Relaxed crystal structures

ZnCl2 (Pna21), relaxed in r2SCAN+rVV10:
{"group": "Pna2_1", "cell": {"a": 6.368, "b": 7.519, "c": 6.056}, "sites": [["Zn", "4a", 0.0838, 0.1249, 0.377], ["Cl", "4a", 0.0751, 0.1259, 0.0015], ["Cl", "4a", 0.0809, 0.6269, 0.0026]]}

ZnCl2 (P3121), relaxed in r2SCAN+rVV10:
{"group": "P3_121", "cell": {"a": 5.924, "c": 7.143}, "sites": [["Zn", "3a", 0.4392, 0, "1/3"], ["Cl", "6c", 0.356, 0.3262, 0.259]]}

ZnICl (P31), relaxed in r2SCAN+rVV10:
{"group": "P3_1", "cell": {"a": 6.492, "c": 7.658}, "sites": [["Zn", "3a", 0.459, 0.0229, 0.354], ["Cl", "3a", 0.3967, 0.3313, 0.2708], ["I", "3a", 0.676, 0.9773, 0.0866]]}

Zn2MoO4F2 (C2), relaxed in r2SCAN+rVV10:
{"group": "C2", "cell": {"a": 4.941, "b": 8.844, "c": 4.44, "beta": 93}, "sites": [["Mo", "2a", 0, 0.028, 0], ["Zn", "2b", 0, 0.3318, 0.5], ["Zn", "2b", 0, 0.6503, 0.5], ["O", "4c", 0.3036, -0.0143, 0.2458], ["O", "4c", -0.1616, 0.1543, 0.2461], ["F", "4c", -0.1562, -0.1693, 0.2445]]}

ZnCl2 (R3), relaxed in r2SCAN+rVV10:
{"group": "R3", "cell": {"a": 9.764, "c": 9.026}, "sites": [["Zn", "9b", 0.1892, -0.0488, 0], ["Cl", "9b", 0.2401, 0.1914, -0.0851], ["Cl", "9b", 0.1908, -0.0514, 0.2516]]}

BaZn2Cl6 (P2), relaxed in r2SCAN+rVV10:
{"group": "P2", "cell": {"a": 5.199, "b": 5.244, "c": 8.952, "beta": 86.91}, "sites": [["Ba", "1a", 0, 0.02, 0], ["Zn", "2e", 0.7306, 0.7286, 0.6441], ["Cl", "1b", 0, 0.9863, 0.5], ["Cl", "1d", 0.5, 0.4742, 0.5], ["Cl", "2e", -0.0128, 0.5214, 0.8018], ["Cl", "2e", 0.5138, 1.0086, 0.798]]}

Zn2(NO3)Cl3 (C2), relaxed in r2SCAN+rVV10:
{"group": "C2", "cell": {"a": 11.713, "b": 4.885, "c": 6.191, "beta": 104.1}, "sites": [["Zn", "4c", -0.1363, 0.234, 0.1021], ["Cl", "2a", 0, -0.0288, 0], ["Cl", "4c", -0.2763, -0.0171, 0.2075], ["O", "2b", 0, 0.119, 0.5], ["N", "2b", 0, 0.3698, 0.5], ["O", "4c", -0.0607, 0.5046, 0.3367]]}

ZnCl2 (P3121), relaxed in PBEsol:
{"group": "P3_121", "cell": {"a": 6.097, "c": 7.152}, "sites": [["Zn", "3a", 0.4478, 0, "1/3"], ["Cl", "6c", 0.3727, 0.3201, 0.2597]]}
